Relaxed point defects in CdGaSbS (R3m)

Each is one defect in a periodic cell, named by the atoms that it adds and removes. Nearby atoms may have rearranged, and its site needn't be the most stable one. Unless it was free, the lattice is the bulk crystal's, which may come from another functional.

Zn in place of one Ga atom (Cd24Ga23S24Sb24Zn, charge -1), relaxed in r2SCAN+rVV10:
96
Lattice="12.7156 7.3414 0 12.7156 -7.3414 0 -4.2385 4.8943 -13.7665" pbc="T T T"
S 4.237 0.013 -12.878
S 8.486 0.002 -12.869
S 12.727 0.004 -12.88
S -2.112 3.672 -12.873
S 2.128 3.673 -12.872
S 6.356 3.671 -12.872
S 10.596 3.672 -12.871
S 14.839 3.679 -12.872
S 19.075 3.677 -12.875
S 8.477 7.336 -12.878
S 12.71 7.34 -12.867
S 4.244 7.353 -12.866
Ga 4.24 0.003 -10.559
Ga 12.719 0 -10.554
Ga 2.12 3.672 -10.552
Ga 6.358 3.669 -10.552
Ga 8.475 7.341 -10.553
Ga 8.48 -0.002 -10.545
Ga -2.118 3.671 -10.546
Ga 10.595 3.668 -10.544
Ga 14.837 3.675 -10.546
Ga 19.076 3.675 -10.547
Ga 4.241 7.346 -10.543
Ga 12.711 7.341 -10.544
Sb 6.358 -1.219 -9.657
Sb 10.61 -1.223 -9.656
Sb 4.243 2.446 -9.651
Sb 12.725 2.445 -9.652
Sb 14.841 6.122 -9.651
Sb 8.483 9.782 -9.657
Sb 0.009 2.445 -9.648
Sb 8.481 2.445 -9.646
Sb 16.961 2.449 -9.647
Sb 2.126 6.118 -9.65
Sb 6.365 6.113 -9.649
Sb 10.597 6.114 -9.648
Cd 6.371 -1.229 -6.877
Cd 10.587 -1.228 -6.874
Cd 14.831 -1.223 -6.873
Cd 4.248 2.441 -6.873
Cd 8.479 2.442 -6.868
Cd 12.714 2.446 -6.872
Cd -0.004 2.454 -6.871
Cd 16.963 2.454 -6.868
Cd 21.193 2.461 -6.875
Cd 6.361 6.127 -6.871
Cd 10.596 6.13 -6.869
Cd 14.846 6.119 -6.873
S 8.478 -2.446 -6.077
S 12.719 -2.443 -5.984
S 2.119 1.227 -5.988
S 6.358 1.225 -5.982
S 10.601 1.227 -5.982
S 14.838 1.227 -5.988
S 19.073 1.223 -5.981
S 4.239 4.894 -5.995
S 8.478 4.895 -5.988
S 12.717 4.898 -5.995
S 16.954 4.898 -5.981
S 10.597 8.567 -5.981
Zn 8.467 -2.45 -3.763
Ga 16.949 -2.45 -3.663
Ga 2.128 1.216 -3.654
Ga 14.82 1.217 -3.654
Ga 8.474 4.907 -3.654
Ga 12.713 4.896 -3.662
Ga 12.69 -2.475 -3.645
Ga 6.395 1.216 -3.642
Ga 10.56 1.22 -3.642
Ga 19.051 1.251 -3.64
Ga 23.321 1.261 -3.641
Ga 16.974 4.861 -3.641
Sb 14.84 -3.675 -2.775
Sb 10.549 -3.638 -2.792
Sb 8.485 -0.06 -2.792
Sb 4.258 -0.013 -2.782
Sb 12.705 -0.012 -2.779
Sb 16.948 -0.01 -2.774
Sb 21.195 0.015 -2.782
Sb 6.358 3.673 -2.778
Sb 10.601 3.676 -2.777
Sb 14.831 3.667 -2.775
Sb 19.121 3.688 -2.79
Sb 12.72 7.337 -2.775
Cd 10.611 -3.672 -0.041
Cd 14.842 -3.671 -0.006
Cd 0.008 0.004 -0.004
Cd 4.253 -0.002 -0.013
Cd 8.483 0.018 -0.041
Cd 12.71 -0.007 -0.013
Cd 16.954 0.003 -0.005
Cd 21.197 0.017 -0.012
Cd 6.369 3.68 -0.009
Cd 10.6 3.677 -0.008
Cd 14.837 3.67 -0.006
Cd 19.063 3.671 -0.039

Zn in place of one Ga atom (Cd24Ga23S24Sb24Zn, atomic moments summing to 0.6 μB), relaxed in r2SCAN+rVV10:
96
Lattice="12.7156 7.3414 0 12.7156 -7.3414 0 -4.2385 4.8943 -13.7665" pbc="T T T"
Cd 8.485 -2.443 -13.762
Cd 10.601 1.225 -13.764
Cd 14.846 1.231 -13.764
Cd 12.72 4.899 -13.759
Cd 6.361 8.567 -13.764
Cd 10.6 8.565 -13.761
S 4.237 0.013 -12.89
S 8.484 0.003 -12.883
S 12.727 0.005 -12.891
S -2.109 3.672 -12.886
S 2.125 3.674 -12.881
S 6.357 3.669 -12.884
S 10.6 3.674 -12.882
S 14.842 3.678 -12.881
S 19.076 3.674 -12.888
S 4.243 7.348 -12.876
S 8.48 7.336 -12.89
S 12.715 7.342 -12.877
Ga 4.241 0.002 -10.567
Ga 8.48 -0.002 -10.556
Ga 12.72 -0.001 -10.564
Ga -2.115 3.671 -10.558
Ga 2.122 3.671 -10.558
Ga 6.359 3.668 -10.561
Ga 10.599 3.669 -10.554
Ga 14.838 3.674 -10.553
Ga 19.077 3.673 -10.559
Ga 4.241 7.343 -10.55
Ga 8.478 7.34 -10.562
Ga 12.716 7.34 -10.551
Sb 6.359 -1.222 -9.673
Sb 10.609 -1.223 -9.673
Sb 0.009 2.445 -9.661
Sb 4.245 2.445 -9.662
Sb 8.483 2.446 -9.662
Sb 12.725 2.443 -9.665
Sb 16.963 2.448 -9.662
Sb 2.125 6.117 -9.661
Sb 6.366 6.113 -9.663
Sb 10.6 6.115 -9.661
Sb 14.844 6.12 -9.66
Sb 8.485 9.782 -9.676
Cd 6.366 -1.222 -6.899
Cd 10.586 -1.234 -6.901
Cd 14.832 -1.223 -6.888
Cd 4.252 2.447 -6.887
Cd 8.485 2.445 -6.888
Cd 12.717 2.444 -6.89
Cd 0.002 2.454 -6.887
Cd 16.967 2.456 -6.887
Cd 21.203 2.455 -6.9
Cd 6.367 6.124 -6.89
Cd 10.603 6.13 -6.885
Cd 14.845 6.123 -6.886
S 8.472 -2.447 -6.09
S 12.716 -2.443 -5.992
S 2.123 1.231 -5.993
S 6.364 1.23 -5.992
S 10.601 1.219 -5.995
S 14.842 1.228 -5.998
S 19.081 1.228 -5.994
S 4.243 4.901 -6
S 8.484 4.898 -5.996
S 12.719 4.895 -6.001
S 16.957 4.9 -5.991
S 10.604 8.57 -5.99
Zn 8.504 -2.452 -3.8
Ga 12.705 -2.474 -3.667
Ga 16.97 -2.439 -3.68
Ga 2.137 1.224 -3.67
Ga 6.4 1.222 -3.665
Ga 10.583 1.195 -3.672
Ga 14.847 1.221 -3.677
Ga 19.099 1.261 -3.67
Ga 23.346 1.259 -3.662
Ga 8.49 4.904 -3.674
Ga 12.728 4.886 -3.68
Ga 16.988 4.88 -3.665
Sb 14.841 -3.658 -2.773
Sb 10.55 -3.635 -2.785
Sb 8.468 -0.051 -2.776
Sb 4.251 0.003 -2.779
Sb 12.713 -0.01 -2.775
Sb 16.965 0.017 -2.769
Sb 21.207 0.019 -2.775
Sb 6.361 3.683 -2.775
Sb 10.593 3.661 -2.776
Sb 14.837 3.668 -2.773
Sb 19.117 3.715 -2.775
Sb 12.721 7.334 -2.773
Cd 10.608 -3.673 -0.03
Cd 4.251 0.001 -0.004
Cd 8.481 0.01 -0.016
Cd 12.712 -0.007 0
Cd 21.198 0.015 0
Cd 19.066 3.674 -0.016

Br in place of one S atom (BrCd12Ga12S11Sb12, charge -1), loosely relaxed in r2SCAN+rVV10:
48
Lattice="-8.4771 2.4471 -6.8832 -2.1193 -8.5649 -6.8832 -10.5964 1.2236 6.8832" pbc="T T T"
Ga -10.47 -3.638 -10.498
Sb -12.686 -4.775 -9.759
Sb -8.487 -4.902 -9.365
Cd -13.292 -4.599 -7.082
Cd -17.078 -4.846 -6.856
Cd -10.543 -1.185 -6.874
Br -11.629 -6.718 -6.735
Cd -8.915 -5.148 -6.375
S -6.379 -6.079 -6.094
S -8.456 -2.485 -6.097
S -15.03 -6.099 -5.952
S -12.7 -2.395 -5.968
S -10.525 1.265 -6.012
S -16.951 -2.449 -5.884
Ga -10.153 -5.86 -4.102
Ga -6.329 -6.112 -3.793
Ga -8.459 -2.427 -3.796
Ga -4.22 -2.44 -3.672
Ga -10.482 1.285 -3.652
Ga -14.704 -6.119 -3.629
Ga -12.656 -2.432 -3.614
Ga -14.793 1.265 -3.615
Ga -6.264 1.313 -3.617
Ga -16.984 -2.465 -3.514
Sb -8.356 -0.038 -2.877
Sb -6.355 -3.67 -2.806
Sb -2.062 -3.593 -2.764
Sb -12.63 0.049 -2.791
Sb -4.14 0.007 -2.767
Sb -8.413 -7.277 -2.738
Sb -14.787 -3.651 -2.74
Sb -10.506 -3.647 -2.735
Sb -16.915 0.03 -2.741
Cd -12.666 -7.316 -0.203
Cd -8.507 -0.649 -0.199
Cd -10.614 -3.807 0.029
Cd -14.789 -3.663 0.036
Cd -6.357 -3.672 -0.004
Cd -16.922 0.028 0.035
Cd -12.625 0.049 -0.018
Cd -4.178 0.028 0.011
S -12.708 -4.96 0.926
S -10.676 -1.406 0.932
S -14.788 -1.199 0.88
S -6.304 -1.238 0.916
S -17.004 2.48 0.923
Ga -10.535 -1.111 3.254
Sb -10.252 1.421 3.872

Br in place of one S atom (BrCd24Ga24S23Sb24, charge +1), relaxed in r2SCAN+rVV10:
96
Lattice="12.7156 7.3414 0 12.7156 -7.3414 0 -4.2385 4.8943 -13.7665" pbc="T T T"
Cd 14.844 1.235 -13.765
Cd 0.006 4.897 -13.756
Cd 8.479 4.888 -13.76
Cd 12.715 4.894 -13.761
Cd 16.954 4.896 -13.756
Cd 10.598 8.562 -13.764
Cd 6.369 1.224 -13.748
Cd 4.241 4.911 -13.74
Cd 14.821 8.565 -13.741
S 4.236 0.008 -12.894
S 8.487 -0.003 -12.878
S 12.723 0.008 -12.9
S -2.118 3.67 -12.882
S 2.124 3.673 -12.877
S 6.354 3.672 -12.881
S 10.597 3.672 -12.877
S 14.834 3.676 -12.878
S 19.076 3.671 -12.884
S 8.475 7.337 -12.898
S 12.707 7.336 -12.873
S 4.241 7.356 -12.872
Ga 4.219 0.011 -10.571
Ga 8.475 0.028 -10.557
Ga 12.733 0.01 -10.578
Ga -2.096 3.651 -10.561
Ga 2.124 3.671 -10.551
Ga 6.351 3.675 -10.555
Ga 10.598 3.674 -10.552
Ga 14.828 3.672 -10.554
Ga 19.044 3.654 -10.563
Ga 8.475 7.318 -10.575
Ga 4.236 7.338 -10.548
Ga 12.713 7.332 -10.549
Sb 6.355 -1.225 -9.724
Sb 10.607 -1.226 -9.731
Sb 0.018 2.434 -9.668
Sb 4.245 2.446 -9.663
Sb 12.718 2.444 -9.666
Sb 16.942 2.439 -9.663
Sb 8.478 2.462 -9.669
Sb 2.121 6.114 -9.665
Sb 6.361 6.117 -9.664
Sb 10.598 6.116 -9.661
Sb 14.84 6.114 -9.663
Sb 8.477 9.778 -9.727
Cd 6.099 -1.069 -6.998
Cd 10.87 -1.065 -7.004
Cd 21.195 2.144 -7
Cd 14.863 -1.217 -6.895
Cd 0.021 2.443 -6.904
Cd 16.942 2.442 -6.9
Cd 4.232 2.468 -6.892
Cd 8.481 2.469 -6.904
Cd 12.734 2.468 -6.896
Cd 6.354 6.102 -6.893
Cd 10.609 6.101 -6.892
Cd 14.818 6.124 -6.892
S 12.753 -2.457 -5.987
Br 8.481 -2.444 -6.033
S 2.127 1.225 -5.998
S 14.832 1.223 -5.998
S 19.046 1.205 -5.987
S 6.356 1.264 -5.987
S 10.604 1.263 -5.987
S 4.243 4.898 -5.989
S 8.479 4.902 -5.997
S 12.719 4.896 -5.991
S 16.923 4.883 -5.987
S 10.628 8.546 -5.99
Ga 12.735 -2.43 -3.658
Ga 16.957 -2.446 -3.665
Ga 2.115 1.226 -3.672
Ga 6.327 1.23 -3.658
Ga 10.621 1.233 -3.657
Ga 14.833 1.223 -3.672
Ga 19.073 1.198 -3.658
Ga 23.3 1.196 -3.662
Ga 8.474 4.893 -3.671
Ga 12.716 4.893 -3.667
Ga 16.93 4.911 -3.658
Ga 8.472 -2.447 -3.394
Sb 10.647 -3.699 -2.766
Sb 14.847 -3.674 -2.778
Sb 4.229 0.003 -2.762
Sb 12.728 0.002 -2.763
Sb 16.95 -0.004 -2.772
Sb 21.192 -0.013 -2.762
Sb 8.481 0.055 -2.759
Sb 19.025 3.642 -2.758
Sb 6.365 3.671 -2.774
Sb 10.599 3.677 -2.779
Sb 14.834 3.662 -2.773
Sb 12.721 7.338 -2.781
Cd 14.841 -3.663 -0.002
Cd 0.004 0 -0.005
Cd 10.598 3.671 -0.004

Br in place of one S atom (BrCd12Ga12S11Sb12, charge +1), relaxed in HSE06:
48
Lattice="-8.4771 2.4471 -6.8832 -2.1193 -8.5649 -6.8832 -10.5964 1.2236 6.8832" pbc="T T T"
Ga -10.6 -3.653 -10.551
Sb -12.711 -4.899 -9.697
Sb -8.476 -4.897 -9.713
Cd -12.966 -4.748 -6.988
Cd -8.205 -4.738 -7.005
Cd -16.964 -4.891 -6.866
Cd -10.59 -1.211 -6.897
Cd -8.487 2.442 -6.858
S -14.859 -6.129 -5.977
Br -10.591 -6.116 -6.018
S -6.324 -6.125 -5.999
S -16.943 -2.441 -6.014
S -12.714 -2.42 -5.981
S -8.466 -2.415 -5.998
S -10.605 1.217 -5.989
Ga -6.356 -6.109 -3.675
Ga -12.748 -2.452 -3.655
Ga -8.462 -2.457 -3.674
Ga -4.245 -2.451 -3.674
Ga -16.953 -2.449 -3.692
Ga -14.851 1.197 -3.653
Ga -10.623 1.206 -3.668
Ga -6.341 1.208 -3.668
Ga -14.846 -6.109 -3.649
Ga -10.597 -6.119 -3.381
Sb -8.432 -7.374 -2.753
Sb -14.85 -3.67 -2.764
Sb -6.352 -3.675 -2.772
Sb -2.127 -3.665 -2.773
Sb -10.599 -3.615 -2.754
Sb -16.956 -0.016 -2.763
Sb -12.722 -0.007 -2.761
Sb -8.478 0.002 -2.819
Sb -4.232 -0.011 -2.772
Cd -8.474 -0.293 -0.106
Cd -14.797 -3.661 0.003
Cd -10.598 -3.681 0.018
Cd -6.348 -3.665 -0.005
Cd -16.927 0.028 0.004
Cd -12.722 -0.002 -0.001
Cd -4.221 -0.002 -0.013
S -12.71 -4.903 0.891
S -14.835 -1.223 0.887
S -10.619 -1.239 0.906
S -6.332 -1.235 0.903
S -16.959 2.457 0.891
Ga -10.592 -1.245 3.233
Sb -10.634 1.196 4.138

Br in place of one S atom (BrCd12Ga12S11Sb12, charge -1), loosely relaxed in HSE06:
48
Lattice="-8.4771 2.4471 -6.8832 -2.1193 -8.5649 -6.8832 -10.5964 1.2236 6.8832" pbc="T T T"
Ga -10.479 -3.641 -10.491
Sb -12.689 -4.789 -9.75
Sb -8.481 -4.9 -9.379
Cd -13.274 -4.602 -7.087
Cd -17.079 -4.843 -6.866
Cd -10.551 -1.185 -6.881
Br -11.62 -6.712 -6.768
Cd -8.878 -5.126 -6.39
S -6.356 -6.097 -6.074
S -8.46 -2.456 -6.072
S -15.026 -6.088 -5.962
S -12.71 -2.39 -5.963
S -10.526 1.263 -6.013
S -16.954 -2.45 -5.884
Ga -10.164 -5.867 -4.129
Ga -6.333 -6.123 -3.774
Ga -8.464 -2.425 -3.773
Ga -4.214 -2.433 -3.661
Ga -10.504 1.278 -3.653
Ga -14.706 -6.119 -3.641
Ga -12.654 -2.435 -3.612
Ga -14.793 1.268 -3.611
Ga -6.269 1.306 -3.61
Ga -16.98 -2.464 -3.514
Sb -8.373 -0.03 -2.872
Sb -6.352 -3.673 -2.811
Sb -2.059 -3.597 -2.764
Sb -12.64 0.042 -2.783
Sb -4.14 0.015 -2.759
Sb -8.432 -7.277 -2.739
Sb -14.784 -3.655 -2.745
Sb -10.513 -3.662 -2.736
Sb -16.914 0.032 -2.742
Cd -12.664 -7.313 -0.197
Cd -8.502 -0.633 -0.206
Cd -10.611 -3.808 0.019
Cd -14.789 -3.658 0.029
Cd -6.363 -3.674 -0.01
Cd -16.917 0.026 0.03
Cd -4.181 0.021 0.005
Cd -12.62 0.054 -0.012
S -12.706 -4.949 0.932
S -10.666 -1.407 0.92
S -14.788 -1.2 0.892
S -6.305 -1.247 0.921
S -16.997 2.476 0.93
Ga -10.532 -1.116 3.241
Sb -10.264 1.411 3.892
